Relaxed structures from a DFT study of one Zn atom on free-standing graphene with a six-atom hole (one ring) whose 6 rim atoms each carry one F

They can include metastable forms and reference structures, such as a clean host or a free molecule. Learned potentials proposed many of the starting structures, and made any amorphous part.

A slab (C66F6Zn), relaxed in r2SCAN+rVV10:
73
Lattice="14.7285 0 0 -7.3642 12.7552 0 0 0 14" pbc="T T F"
F 1.507 0.873 4.726
F 13.22 0.875 4.722
F 7.365 11.014 4.725
C 2.544 1.472 5.312
C 12.182 1.473 5.309
C 7.364 9.818 5.315
C -0.001 5.676 5.419
C -2.459 7.087 5.439
C -0.001 7.094 5.379
C 2.457 7.087 5.432
C -1.227 7.798 5.38
C 1.225 7.798 5.376
C -1.224 9.212 5.382
C 1.222 9.212 5.377
C 3.673 9.212 5.449
C -2.452 9.921 5.424
C -0.001 9.921 5.377
C 2.45 9.921 5.416
C -0.001 11.344 5.433
C 2.448 11.335 5.447
C 3.693 0.72 5.548
C 11.034 0.72 5.542
C 2.468 2.843 5.546
C 12.259 2.843 5.546
C -1.226 4.971 5.453
C 1.225 4.971 5.45
C -2.461 5.674 5.491
C 2.459 5.674 5.486
C -3.683 7.791 5.495
C 3.682 7.791 5.486
C -3.675 9.212 5.459
C 6.138 9.2 5.548
C -2.45 11.335 5.455
C -1.224 12.052 5.488
C 1.221 12.052 5.484
C 6.141 0.708 5.633
C 8.586 0.708 5.631
C -1.227 3.56 5.564
C 1.225 3.56 5.563
C 3.681 4.969 5.632
C 11.046 4.969 5.637
C 4.903 7.086 5.634
C 9.824 7.086 5.642
C 8.589 9.2 5.554
C -4.898 9.917 5.571
C 4.896 9.917 5.562
C -3.672 12.041 5.567
C 3.669 12.041 5.558
C 4.915 1.425 5.667
C 7.363 1.416 5.687
C 9.812 1.425 5.664
C 4.913 2.839 5.7
C 7.363 2.839 5.745
C 9.814 2.839 5.701
C 3.689 3.548 5.666
C 6.141 3.548 5.743
C 8.586 3.548 5.744
C 11.037 3.548 5.668
C 6.137 4.962 5.747
C 8.589 4.962 5.749
C 4.906 5.673 5.688
C 7.363 5.666 5.747
C 9.821 5.673 5.694
C 7.363 7.084 5.707
C 6.138 7.789 5.67
C 8.589 7.789 5.675
C -0.001 2.939 5.789
C -4.822 11.29 5.793
C 4.82 11.289 5.784
F -0.001 1.733 6.36
F -5.869 11.894 6.361
F 5.865 11.894 6.353
Zn 7.335 12.598 9.278

A slab (C66F6Zn), relaxed in r2SCAN+rVV10:
73
Lattice="14.7285 0 0 -7.3642 12.7552 0 0 0 14" pbc="T T F"
F 1.51 0.878 4.728
F 13.214 0.88 4.72
F 7.364 11.015 4.725
C 2.544 1.476 5.32
C 12.179 1.476 5.312
C 7.362 9.82 5.318
C -0.003 5.68 5.434
C -0.003 7.098 5.397
C -1.228 7.802 5.396
C 1.223 7.802 5.394
C -1.225 9.215 5.398
C 1.22 9.215 5.395
C -2.453 9.924 5.437
C -0.003 9.925 5.395
C 2.448 9.924 5.43
C 11.032 0.724 5.549
C -1.228 4.975 5.464
C 1.223 4.975 5.465
C -2.463 5.678 5.503
C 2.457 5.678 5.504
C -2.46 7.091 5.453
C 2.455 7.09 5.451
C -3.685 7.795 5.506
C 3.68 7.795 5.502
C -3.677 9.215 5.468
C 3.672 9.215 5.462
C -2.451 11.338 5.468
C -0.003 11.347 5.451
C 2.446 11.338 5.461
C -1.225 12.056 5.506
C 1.22 12.056 5.501
C 3.692 0.724 5.559
C 8.584 0.711 5.648
C 2.466 2.846 5.557
C 12.257 2.846 5.551
C -1.229 3.563 5.57
C 1.224 3.563 5.572
C 11.044 4.972 5.649
C 4.902 7.09 5.65
C 6.136 9.203 5.554
C 8.587 9.203 5.558
C -4.899 9.921 5.576
C 4.894 9.921 5.568
C -3.673 12.045 5.577
C 3.668 12.045 5.566
C 6.139 0.711 5.652
C 4.913 1.429 5.684
C 7.362 1.42 5.707
C 9.81 1.429 5.677
C 4.911 2.843 5.72
C 9.812 2.843 5.715
C 3.687 3.552 5.683
C 11.036 3.551 5.678
C 3.679 4.972 5.651
C 4.904 5.677 5.707
C 9.819 5.677 5.707
C 7.362 7.087 5.718
C 9.822 7.09 5.652
C 6.136 7.793 5.681
C 8.587 7.793 5.683
C 7.362 2.842 5.765
C -0.003 2.941 5.792
C 6.139 3.552 5.764
C 8.584 3.552 5.762
C 6.136 4.965 5.766
C 8.588 4.965 5.765
C 7.362 5.67 5.764
C -4.825 11.293 5.798
C 4.819 11.293 5.789
F -0.004 1.731 6.356
F -5.873 11.898 6.362
F 5.866 11.899 6.354
Zn 0.095 0.072 9.28

A slab (C66F6Zn), relaxed in r2SCAN+rVV10:
73
Lattice="14.7285 0 0 -7.3642 12.7552 0 0 0 14" pbc="T T F"
F 7.364 11.056 4.948
F 1.505 0.904 4.956
F 13.223 0.904 4.951
C 2.544 1.506 5.536
C 12.183 1.506 5.53
C 7.363 9.855 5.524
C -0.001 5.711 5.626
C -2.459 7.122 5.646
C -0.001 7.129 5.588
C 2.457 7.122 5.645
C -1.227 7.834 5.59
C 1.225 7.834 5.588
C -1.224 9.247 5.596
C 1.222 9.247 5.594
C -2.452 9.956 5.64
C -0.001 9.957 5.594
C 2.45 9.956 5.635
C -1.227 5.006 5.659
C 1.225 5.006 5.659
C -2.461 5.709 5.696
C 2.459 5.709 5.697
C -3.684 7.827 5.703
C 3.681 7.827 5.7
C -3.675 9.248 5.671
C 3.673 9.247 5.666
C -2.45 11.37 5.675
C -0.001 11.379 5.653
C 2.448 11.37 5.67
C -1.224 12.088 5.709
C 1.222 12.088 5.706
C 3.693 0.755 5.771
C 11.034 0.755 5.765
C 2.467 2.878 5.763
C 12.259 2.878 5.758
C -1.227 3.595 5.774
C 1.225 3.595 5.776
C 3.681 5.004 5.845
C 11.046 5.004 5.843
C 4.903 7.121 5.845
C 9.823 7.121 5.847
C 6.138 9.235 5.758
C 8.589 9.235 5.761
C -4.898 9.953 5.786
C 4.895 9.952 5.78
C -3.672 12.076 5.791
C 3.67 12.076 5.784
C 6.141 0.743 5.854
C 8.586 0.743 5.851
C 4.914 1.461 5.887
C 7.363 1.452 5.906
C 9.812 1.461 5.882
C 4.912 2.875 5.918
C 9.814 2.874 5.914
C 3.689 3.584 5.881
C 11.037 3.583 5.877
C 4.905 5.709 5.901
C 9.821 5.708 5.901
C 7.363 7.119 5.912
C 6.138 7.824 5.877
C 8.589 7.824 5.878
C 7.363 2.874 5.961
C -0.001 2.975 6.005
C 6.141 3.584 5.959
C 8.586 3.584 5.957
C 6.137 4.997 5.959
C 8.589 4.997 5.959
C 7.363 5.701 5.956
C -4.823 11.324 6.019
C 4.82 11.323 6.013
F -0.002 1.775 6.585
F -5.866 11.923 6.593
F 5.863 11.923 6.588
Zn 7.344 9.051 9.052

A slab (C66F6Zn), relaxed in r2SCAN+rVV10:
73
Lattice="14.7285 0 0 -7.3642 12.7552 0 0 0 14" pbc="T T F"
F 1.505 0.872 4.717
F 13.221 0.874 4.724
F 7.365 11.013 4.726
C 2.544 1.47 5.301
C 12.183 1.471 5.311
C 7.363 9.816 5.314
C 1.224 4.969 5.445
C -0.001 5.674 5.417
C -2.459 7.085 5.441
C -0.001 7.092 5.372
C 2.457 7.085 5.422
C -1.227 7.796 5.374
C 1.225 7.796 5.363
C -1.224 9.209 5.368
C 1.221 9.209 5.359
C 3.673 9.209 5.435
C -2.452 9.919 5.41
C -0.002 9.919 5.358
C 2.45 9.919 5.396
C -2.45 11.333 5.438
C -0.001 11.342 5.413
C 2.447 11.333 5.428
C 3.693 0.718 5.533
C 11.033 0.718 5.537
C 2.468 2.841 5.537
C -1.227 4.969 5.458
C -2.461 5.672 5.498
C 2.459 5.672 5.479
C -3.684 7.789 5.496
C 3.681 7.789 5.476
C -3.675 9.21 5.452
C 6.137 9.197 5.544
C 3.669 12.039 5.546
C -1.224 12.05 5.47
C 1.221 12.051 5.465
C 6.141 0.705 5.619
C 8.585 0.705 5.62
C 12.259 2.841 5.552
C -1.227 3.558 5.569
C 1.225 3.558 5.558
C 3.681 4.966 5.627
C 11.046 4.966 5.646
C 4.903 7.084 5.63
C 9.823 7.084 5.646
C 8.589 9.197 5.551
C -4.898 9.915 5.564
C 4.895 9.915 5.552
C -3.672 12.039 5.552
C 4.914 1.423 5.654
C 7.363 1.414 5.678
C 9.811 1.423 5.66
C 4.912 2.837 5.693
C 7.363 2.836 5.743
C 9.814 2.837 5.704
C 3.689 3.546 5.659
C 6.14 3.546 5.741
C 8.586 3.546 5.747
C 11.037 3.545 5.675
C 6.137 4.96 5.747
C 4.905 5.671 5.685
C 9.821 5.671 5.701
C 7.363 7.082 5.708
C 6.137 7.787 5.667
C 8.588 7.787 5.675
C 0 2.937 5.788
C 8.589 4.959 5.755
C 7.363 5.664 5.75
C -4.822 11.288 5.783
C 4.818 11.287 5.776
F 0.003 1.73 6.358
F -5.864 11.894 6.355
F 5.86 11.889 6.353
Zn 7.355 12.743 9.283

A slab (C66F6Zn), relaxed in r2SCAN+rVV10:
73
Lattice="14.7285 0 0 -7.3642 12.7552 0 0 0 14" pbc="T T F"
F 1.52 0.881 6.084
F 13.205 0.871 6.083
F 7.355 11.004 6.073
C -1.229 7.794 6.745
C -1.225 9.211 6.75
C 2.587 1.494 6.809
C 12.138 1.493 6.802
C -1.233 4.98 6.848
C 0 5.678 6.806
C -2.456 7.085 6.817
C 0 7.091 6.753
C 1.228 7.794 6.766
C -3.669 9.198 6.84
C 1.223 9.209 6.771
C 7.362 9.768 6.788
C -2.447 9.917 6.798
C 0 9.923 6.766
C 2.445 9.916 6.832
C 1.232 4.979 6.867
C -2.461 5.674 6.889
C 2.46 5.674 6.921
C 2.455 7.086 6.85
C -3.683 7.789 6.884
C 3.68 7.787 6.924
C 3.667 9.199 6.88
C -2.435 11.334 6.861
C 0 11.339 6.855
C 2.434 11.331 6.884
C -1.222 12.049 6.92
C 1.219 12.049 6.932
Zn 0 0.001 6.996
C 3.705 0.712 7.01
C 11.021 0.712 7.012
C 2.47 2.855 7.012
C 12.257 2.854 6.991
C -1.238 3.565 6.991
C 1.235 3.567 7.008
C 6.127 9.189 7
C 8.599 9.189 6.98
C -4.896 9.901 6.982
C 4.892 9.902 7.016
C -3.659 12.043 7.001
C 3.657 12.043 7.02
C 6.143 0.706 7.11
C 8.585 0.706 7.113
C 11.03 3.559 7.131
C 3.681 4.969 7.11
C 11.044 4.967 7.074
C 9.818 5.67 7.144
C 4.902 7.082 7.105
C 9.823 7.081 7.068
C 6.131 7.777 7.14
C 8.595 7.775 7.12
C 4.927 1.423 7.157
C 7.362 1.416 7.182
C 9.798 1.423 7.154
C 4.916 2.839 7.21
C 9.809 2.84 7.194
C -0.003 2.988 7.199
C 8.587 3.546 7.249
C 3.694 3.557 7.157
C 8.592 4.962 7.236
C 4.907 5.67 7.179
C 7.363 5.665 7.242
C 7.363 7.077 7.182
C -4.778 11.26 7.19
C 4.777 11.262 7.217
C 7.363 2.833 7.258
C 6.139 3.546 7.261
C 6.134 4.962 7.254
F -0.005 1.753 7.918
F -5.85 11.873 7.911
F 5.852 11.879 7.927

A slab (C66F6Zn), relaxed in r2SCAN+rVV10:
73
Lattice="14.7285 0 0 -7.3642 12.7552 0 0 0 14" pbc="T T F"
F 13.218 0.883 4.933
F 1.51 0.88 4.955
F 7.367 11.039 4.962
C 2.545 1.487 5.538
C 12.181 1.488 5.512
C 7.364 9.838 5.54
C -1.228 4.989 5.641
C 1.224 4.989 5.647
C -0.002 5.694 5.613
C -2.46 7.106 5.648
C -0.002 7.113 5.586
C 2.456 7.106 5.645
C -1.228 7.817 5.595
C 1.224 7.817 5.591
C -1.224 9.23 5.611
C 1.221 9.23 5.603
C -0.002 9.94 5.609
C 2.449 9.939 5.643
C 12.258 2.861 5.736
C -2.462 5.693 5.686
C 2.458 5.692 5.691
C -3.684 7.81 5.714
C 3.681 7.81 5.706
C -3.676 9.231 5.691
C 3.673 9.231 5.674
C -2.452 9.939 5.661
C -2.45 11.353 5.698
C -0.002 11.362 5.669
C 2.447 11.353 5.675
C -1.224 12.07 5.728
C 1.22 12.071 5.714
C 3.693 0.738 5.784
C 11.032 0.738 5.755
C 2.467 2.861 5.756
C -1.228 3.578 5.75
C 1.224 3.578 5.76
C 3.68 4.987 5.843
C 11.045 4.987 5.833
C 6.137 9.219 5.77
C 8.589 9.219 5.78
C -4.898 9.936 5.808
C 4.895 9.937 5.789
C -3.672 12.059 5.811
C 3.668 12.059 5.783
C 6.14 0.726 5.869
C 8.585 0.726 5.855
C 4.914 1.444 5.899
C 7.363 1.435 5.914
C 9.811 1.444 5.877
C 4.912 2.858 5.924
C 9.813 2.858 5.905
C 3.688 3.566 5.88
C 11.036 3.566 5.861
C 4.904 5.692 5.904
C 9.82 5.691 5.9
C 4.902 7.105 5.852
C 7.362 7.102 5.922
C 9.823 7.105 5.856
C 6.137 7.808 5.888
C 8.588 7.808 5.893
C 7.363 2.858 5.965
C -0.003 2.958 5.984
C 6.14 3.567 5.964
C 8.585 3.567 5.955
C 6.137 4.981 5.964
C 8.588 4.98 5.959
C 7.362 5.684 5.962
C -4.823 11.308 6.039
C 4.819 11.309 6.015
F -0.007 1.758 6.565
F -5.868 11.91 6.609
F 5.861 11.914 6.587
Zn 7.336 8.978 9.067

A slab (C66F6Zn), relaxed in r2SCAN+rVV10:
73
Lattice="14.7285 0 0 -7.3642 12.7552 0 0 0 14" pbc="T T F"
F 7.361 11.056 5.224
F 1.468 0.83 5.274
F 13.259 0.828 5.28
C -0.001 7.094 5.714
C -1.228 7.799 5.716
C 1.225 7.799 5.717
C -1.224 9.213 5.734
C 1.221 9.213 5.736
C -0.002 9.923 5.742
C 2.538 1.47 5.79
C 12.188 1.469 5.794
C -1.226 4.968 5.807
C 1.223 4.969 5.807
C -2.461 5.673 5.832
C -0.001 5.676 5.762
C 2.458 5.673 5.832
C -2.46 7.086 5.773
C 2.457 7.086 5.775
C -3.684 7.791 5.837
C 3.681 7.791 5.84
C -3.674 9.211 5.824
C 3.671 9.211 5.829
C 7.362 9.828 5.751
C -2.452 9.922 5.793
C 2.449 9.921 5.797
C -0.001 11.345 5.818
C -2.45 11.335 5.852
C 2.447 11.335 5.856
C -1.224 12.053 5.883
C 1.221 12.053 5.885
C 3.692 0.718 5.992
C 6.141 0.708 6.032
C 8.585 0.708 6.034
C 11.035 0.718 5.996
C 2.46 2.851 5.963
C 12.266 2.851 5.965
C -1.208 3.561 5.972
C 1.206 3.561 5.971
C 3.688 3.551 6.046
C 11.038 3.551 6.047
C 3.68 4.97 5.986
C 11.046 4.97 5.985
C 4.905 5.673 6.036
C 9.82 5.674 6.035
C 4.903 7.086 5.986
C 9.823 7.086 5.983
C 6.137 7.788 6.035
C 8.588 7.789 6.033
C 6.136 9.201 5.954
C 8.589 9.201 5.951
C -4.894 9.913 5.974
C 4.891 9.913 5.978
C -3.67 12.038 6.003
C 3.667 12.038 6.009
C 4.915 1.426 6.075
C 7.363 1.417 6.079
C 9.811 1.426 6.078
C 4.911 2.84 6.087
C 7.363 2.84 6.124
C 9.815 2.84 6.089
C 6.14 3.549 6.113
C 8.586 3.549 6.114
C 6.137 4.962 6.099
C 8.589 4.962 6.099
C 7.363 5.666 6.094
C 7.363 7.084 6.059
C -0.001 2.894 6.221
C -4.81 11.276 6.242
C 4.807 11.275 6.248
F -5.837 11.847 6.88
F 5.834 11.846 6.886
Zn 0 1.366 7.354
F 0.002 0.368 8.776
